Relaxed structures: Pmmn Cu3Sn(021) on P63cm GdInO3(11-20)

3 cells of Cu3Sn(021) on 1 of GdInO3(11-20), with [01-2] along [1-100]; the film is strained by −0.1% and −4.3% in the plane and +2.8% along its normal. The learned potential PET-MAD placed the film on the substrate, for up to three pairs of terminations. DFT then relaxed up to 6 Å on each side of the interface, with the rest of the substrate held and the rest of the film rigid, and the same atoms of each slab alone.

The interface (90 Cu, 36 Gd, 36 In, 108 O and 30 Sn atoms), relaxed in r2SCAN+rVV10:
300
Lattice="10.9525 0 0 0 12.2973 0 0 0 44.8" pbc="T T F"
O 0.003 7.527 7.285
O 3.524 11.443 7.429
O 7.435 11.443 7.431
O 3.769 7.412 7.469
O 7.191 7.411 7.468
In 3.654 9.431 7.545
In 7.307 9.431 7.547
In 0.005 9.548 7.539
O 0.003 11.552 7.575
Gd 1.866 0.413 8.534
Gd 9.09 0.413 8.534
O 1.835 2.772 8.47
O 9.123 2.772 8.471
O 5.478 3.892 8.503
Gd 5.479 6.188 8.503
Gd 1.792 6.724 8.533
Gd 9.167 6.723 8.533
O 1.825 9.138 8.57
O 9.137 9.137 8.571
O 5.479 9.775 8.577
Gd 5.478 12.138 8.581
O 0.003 5.42 9.241
In 0.002 3.266 9.341
In 3.65 3.323 9.347
In 7.306 3.324 9.347
O 3.878 1.168 9.389
O 7.076 1.169 9.388
O 3.415 5.459 9.52
O 7.542 5.459 9.52
O 0.002 1.105 9.652
O 5.477 7.318 10.389
O 2.017 11.567 10.474
O 8.938 11.568 10.473
In 5.478 9.425 10.634
In 1.832 9.492 10.623
In 9.124 9.492 10.623
O 1.647 7.374 10.654
O 9.309 7.374 10.655
O 5.479 11.514 10.76
O 3.65 2.997 11.531
O 7.303 2.997 11.531
O 0 3.683 11.521
Gd 0.001 0.019 11.58
Gd 3.659 0.497 11.579
Gd 7.295 0.497 11.578
Gd 0.001 6.076 11.57
Gd 3.638 6.527 11.573
Gd 7.316 6.528 11.573
O 3.647 9.078 11.584
O 7.309 9.077 11.583
O 0.001 9.889 11.581
O 5.476 5.388 12.417
O 1.672 1.216 12.512
O 9.28 1.216 12.512
In 1.826 3.312 12.601
In 5.476 3.312 12.6
In 9.126 3.312 12.601
O 1.984 5.388 12.692
O 8.968 5.388 12.692
O 5.476 1.216 12.777
O 0 7.364 13.478
O 3.492 11.536 13.563
O 7.461 11.536 13.563
O 3.804 7.364 13.743
O 7.149 7.364 13.743
In 0 9.46 13.656
In 3.65 9.46 13.654
In 7.303 9.46 13.654
O 0 11.536 13.838
Gd 1.825 0.435 14.708
Gd 9.127 0.435 14.708
O 1.825 2.973 14.708
O 9.127 2.973 14.708
O 5.476 3.688 14.708
Gd 5.476 6.125 14.708
Gd 1.825 6.583 14.708
Gd 9.127 6.583 14.708
O 1.825 9.122 14.708
O 9.127 9.122 14.708
O 5.476 9.837 14.708
Gd 5.476 12.274 14.708
O 0 5.388 15.579
O 3.804 1.216 15.674
O 7.149 1.216 15.674
In 0 3.312 15.761
In 3.65 3.312 15.763
In 7.303 3.312 15.763
O 0 1.216 15.939
O 3.492 5.388 15.854
O 7.461 5.388 15.854
O 5.476 7.364 16.64
O 1.984 11.536 16.724
O 8.968 11.536 16.724
In 1.826 9.46 16.816
In 5.476 9.46 16.817
In 9.126 9.46 16.816
O 1.672 7.364 16.905
O 9.28 7.364 16.905
O 5.476 11.536 17
Gd 3.651 0.435 17.87
Gd 7.302 0.435 17.87
O 3.651 2.973 17.87
O 7.302 2.973 17.87
O 0 3.688 17.87
Gd 0 6.125 17.87
Gd 3.651 6.583 17.87
Gd 7.302 6.583 17.87
O 3.651 9.122 17.87
O 7.302 9.122 17.87
O 0 9.837 17.87
Gd 0 12.274 17.87
O 5.476 5.388 18.74
O 1.672 1.216 18.836
O 9.28 1.216 18.836
In 1.826 3.312 18.925
In 5.476 3.312 18.923
In 9.126 3.312 18.925
O 1.984 5.388 19.016
O 8.968 5.388 19.016
O 5.476 1.216 19.101
O 0 7.364 19.801
O 3.492 11.536 19.886
O 7.461 11.536 19.886
In 0 9.46 19.979
In 3.65 9.46 19.977
In 7.303 9.46 19.977
O 3.804 7.364 20.066
O 7.149 7.364 20.066
O 10.944 11.533 20.138
Gd 1.832 0.408 20.995
Gd 9.111 0.41 21.004
O 1.816 2.954 21.023
O 9.116 2.959 21.03
O 5.466 3.698 21.036
Gd 5.471 6.137 21.03
Gd 1.837 6.63 21.002
Gd 9.12 6.616 21.007
O 9.123 9.136 21.035
Gd 5.47 12.238 21.016
O 1.829 9.141 21.05
O 5.477 9.824 21.052
O 0.007 5.355 21.864
O 3.803 1.218 21.983
O 7.133 1.222 22.003
In 3.619 3.344 22.078
In 7.3 3.333 22.073
In 10.948 3.258 22.076
O 10.947 1.148 22.217
O 3.492 5.433 22.175
O 7.457 5.415 22.204
O 5.49 7.383 22.935
O 2.019 11.483 22.997
O 8.896 11.515 23.019
O 1.638 7.393 23.18
O 9.296 7.362 23.183
In 9.107 9.445 23.191
In 5.487 9.457 23.236
In 1.828 9.444 23.263
O 5.491 11.528 23.304
Gd 0.029 6.029 24.009
Gd 3.63 0.475 24.104
Gd 7.267 0.474 24.109
O 3.575 2.945 24.132
O 10.908 3.608 24.143
Gd 7.308 6.611 24.149
Gd 0.021 12.197 24.059
O 7.288 2.967 24.155
Gd 3.62 6.631 24.159
O 7.31 9.031 24.287
O 3.683 9.069 24.327
O 10.905 9.848 24.269
O 1.64 1.11 24.99
O 1.97 5.368 24.989
O 5.407 5.436 24.971
O 9.339 1.135 25.066
O 9.036 5.426 25.148
In 5.391 3.349 25.17
O 5.435 1.204 25.27
In 1.776 3.25 25.345
In 9.082 3.28 25.267
Cu 4.019 9.397 26.293
Cu 7.604 9.372 26.256
Sn 10.232 9.424 26.61
Cu 1.813 1.129 27.02
Cu 1.848 5.41 26.997
Cu 4.629 5.431 27.027
Cu 4.6 1.099 27.119
Sn 9.916 1.046 27.168
Sn 9.913 5.485 27.197
Cu 1.768 9.414 27.187
Cu 7.237 5.497 27.507
Sn 5.865 11.061 27.526
Cu 7.243 1.019 27.564
Cu 3.164 7.418 27.629
Sn 5.865 7.725 27.605
Cu 3.154 11.406 27.572
Cu 3.111 3.262 27.7
Cu 8.537 11.216 27.704
Cu 0.517 3.274 27.777
Cu 0.579 7.406 27.842
Cu 8.535 7.585 27.806
Cu 8.629 3.258 27.897
Cu 0.569 11.424 27.865
Sn 5.941 3.28 27.957
Sn 3.199 1.149 29.325
Sn 3.227 5.374 29.312
Cu 0.545 1.208 29.39
Cu 0.582 5.339 29.387
Cu 0.462 9.419 29.448
Sn 3.248 9.433 29.357
Cu 8.477 9.426 29.381
Cu 8.584 1.265 29.55
Cu 8.553 5.298 29.518
Cu 5.868 1.218 29.598
Cu 5.89 5.343 29.601
Cu 5.923 9.425 29.66
Cu 7.215 11.494 30.005
Cu 7.21 7.367 30.097
Cu 1.852 3.269 30.165
Sn 10.114 3.289 30.199
Cu 1.776 7.401 30.204
Sn 10.001 7.394 30.162
Cu 1.751 11.44 30.221
Sn 9.985 11.443 30.159
Cu 4.577 3.277 30.319
Cu 7.229 3.275 30.283
Cu 4.665 7.39 30.29
Cu 4.678 11.455 30.291
Cu 1.692 1.228 31.696
Cu 1.698 5.321 31.695
Cu 1.698 9.42 31.723
Cu 4.603 1.216 31.867
Sn 7.323 1.185 31.9
Cu 10.08 1.212 31.885
Cu 4.605 5.335 31.874
Cu 10.081 5.336 31.893
Sn 7.33 5.355 31.912
Cu 4.608 9.423 31.916
Sn 7.354 9.433 31.878
Cu 10.091 9.424 31.928
Cu 0.434 3.273 32.592
Cu 0.434 7.372 32.592
Cu 0.434 11.471 32.592
Sn 3.167 3.276 32.653
Cu 5.895 3.274 32.654
Cu 8.833 3.274 32.719
Sn 3.167 7.376 32.653
Cu 5.895 7.373 32.654
Cu 8.833 7.373 32.719
Sn 3.167 11.475 32.653
Cu 5.895 11.472 32.654
Cu 8.833 11.472 32.719
Sn 0.534 1.223 34.248
Cu 5.785 1.223 34.207
Cu 8.778 1.223 34.225
Sn 0.534 5.322 34.248
Cu 5.785 5.322 34.207
Cu 8.778 5.322 34.225
Sn 0.534 9.421 34.248
Cu 5.785 9.421 34.207
Cu 8.778 9.421 34.225
Cu 3.285 1.224 34.389
Cu 3.285 5.323 34.389
Cu 3.285 9.422 34.389
Cu 4.565 3.272 35.016
Sn 7.311 3.272 34.973
Cu 10.073 3.273 35.007
Cu 4.565 7.371 35.016
Sn 7.311 7.371 34.973
Cu 10.073 7.372 35.007
Cu 4.565 11.47 35.016
Sn 7.311 11.47 34.973
Cu 10.073 11.471 35.007
Cu 1.925 3.272 35.091
Cu 1.925 7.371 35.091
Cu 1.925 11.47 35.091
Cu 1.875 1.223 36.629
Cu 9.992 1.223 36.574
Cu 1.875 5.322 36.629
Cu 9.992 5.322 36.574
Cu 1.875 9.421 36.629
Cu 9.992 9.421 36.574
Cu 7.44 1.223 36.717
Cu 7.44 5.322 36.717
Cu 7.44 9.421 36.717
Sn 4.642 1.223 36.925
Sn 4.642 5.322 36.925
Sn 4.642 9.422 36.925
Cu 3.144 3.273 37.219
Cu 8.746 3.271 37.225
Cu 3.144 7.372 37.219
Cu 8.746 7.37 37.225
Cu 3.144 11.471 37.219
Cu 8.746 11.47 37.225
Cu 6.159 3.273 37.331
Cu 6.159 7.372 37.331
Cu 6.159 11.471 37.331
Sn 0.448 3.275 37.585
Sn 0.448 7.374 37.585
Sn 0.448 11.473 37.585

The strained slab of Pmmn Cu3Sn(021) alone (90 Cu and 30 Sn atoms), relaxed in r2SCAN+rVV10:
120
Lattice="10.9525 0 0 0 12.2973 0 0 0 24" pbc="T T F"
Sn 10.042 1.238 6.657
Sn 10.043 5.334 6.657
Sn 10.043 9.435 6.654
Cu 4.31 1.236 6.917
Cu 4.309 5.336 6.917
Cu 4.307 9.434 6.916
Cu 1.746 1.237 7.023
Cu 7.328 1.236 7.003
Cu 1.745 5.335 7.023
Cu 7.329 5.336 7.002
Cu 1.744 9.435 7.023
Cu 7.33 9.434 7.001
Sn 5.834 3.287 7.299
Sn 5.834 7.386 7.301
Sn 5.834 11.483 7.3
Cu 3.041 3.286 7.563
Cu 8.598 3.286 7.58
Cu 3.039 7.386 7.561
Cu 8.601 7.385 7.579
Cu 3.039 11.484 7.56
Cu 8.6 11.484 7.579
Cu 0.49 3.286 7.682
Cu 0.488 7.385 7.681
Cu 0.488 11.485 7.681
Cu 8.541 1.237 9.118
Cu 8.541 5.336 9.118
Cu 8.542 9.435 9.117
Cu 0.409 1.237 9.23
Cu 5.91 1.237 9.207
Cu 0.409 5.336 9.23
Cu 5.911 5.336 9.207
Cu 0.408 9.435 9.228
Cu 5.912 9.435 9.206
Sn 3.178 1.236 9.276
Sn 3.178 5.337 9.276
Sn 3.178 9.435 9.276
Cu 7.195 3.286 9.809
Cu 7.196 7.386 9.808
Cu 7.196 11.485 9.807
Cu 1.705 3.287 10.011
Cu 4.696 3.287 10.034
Sn 9.942 3.287 9.95
Cu 1.703 7.386 10.01
Cu 4.699 7.387 10.035
Sn 9.942 7.385 9.951
Cu 1.703 11.485 10.01
Cu 4.699 11.485 10.035
Sn 9.942 11.485 9.951
Cu 1.634 1.238 11.497
Cu 1.634 5.337 11.497
Cu 1.634 9.436 11.497
Cu 4.606 1.239 11.65
Sn 7.301 1.237 11.584
Cu 4.606 5.338 11.65
Sn 7.301 5.336 11.585
Sn 7.301 9.435 11.584
Cu 10.031 1.237 11.689
Cu 10.031 5.336 11.689
Cu 4.606 9.437 11.65
Cu 10.031 9.435 11.689
Cu 0.401 3.286 12.353
Sn 3.134 3.29 12.414
Cu 5.861 3.287 12.415
Cu 0.401 7.385 12.353
Sn 3.134 7.389 12.414
Cu 5.861 7.386 12.415
Cu 0.401 11.484 12.353
Sn 3.134 11.488 12.414
Cu 5.861 11.485 12.415
Cu 8.799 3.287 12.48
Cu 8.799 7.386 12.48
Cu 8.799 11.485 12.48
Sn 0.5 1.236 14.009
Cu 5.751 1.236 13.968
Cu 8.744 1.236 13.986
Sn 0.5 5.335 14.009
Cu 5.751 5.335 13.968
Cu 8.744 5.335 13.986
Sn 0.5 9.434 14.009
Cu 5.751 9.434 13.968
Cu 8.744 9.434 13.986
Cu 3.251 1.237 14.15
Cu 3.251 5.337 14.15
Cu 3.251 9.436 14.15
Sn 7.278 3.285 14.734
Sn 7.278 7.385 14.734
Sn 7.278 11.484 14.734
Cu 4.531 3.285 14.777
Cu 10.039 3.286 14.768
Cu 4.531 7.384 14.777
Cu 10.039 7.385 14.768
Cu 4.531 11.483 14.777
Cu 10.039 11.484 14.768
Cu 1.892 3.285 14.851
Cu 1.892 7.385 14.851
Cu 1.892 11.484 14.851
Cu 9.959 1.236 16.334
Cu 9.959 5.335 16.334
Cu 9.959 9.434 16.334
Cu 1.842 1.236 16.39
Cu 1.842 5.335 16.39
Cu 1.842 9.435 16.39
Cu 7.406 1.236 16.478
Cu 7.406 5.335 16.478
Cu 7.406 9.434 16.478
Sn 4.609 1.237 16.686
Sn 4.609 5.336 16.686
Sn 4.609 9.435 16.686
Cu 3.11 3.286 16.98
Cu 8.713 3.285 16.986
Cu 3.11 7.385 16.98
Cu 8.713 7.384 16.986
Cu 3.11 11.484 16.98
Cu 8.713 11.483 16.986
Cu 6.125 3.286 17.092
Cu 6.125 7.385 17.092
Cu 6.125 11.484 17.092
Sn 0.415 3.288 17.346
Sn 0.415 7.388 17.346
Sn 0.415 11.487 17.346
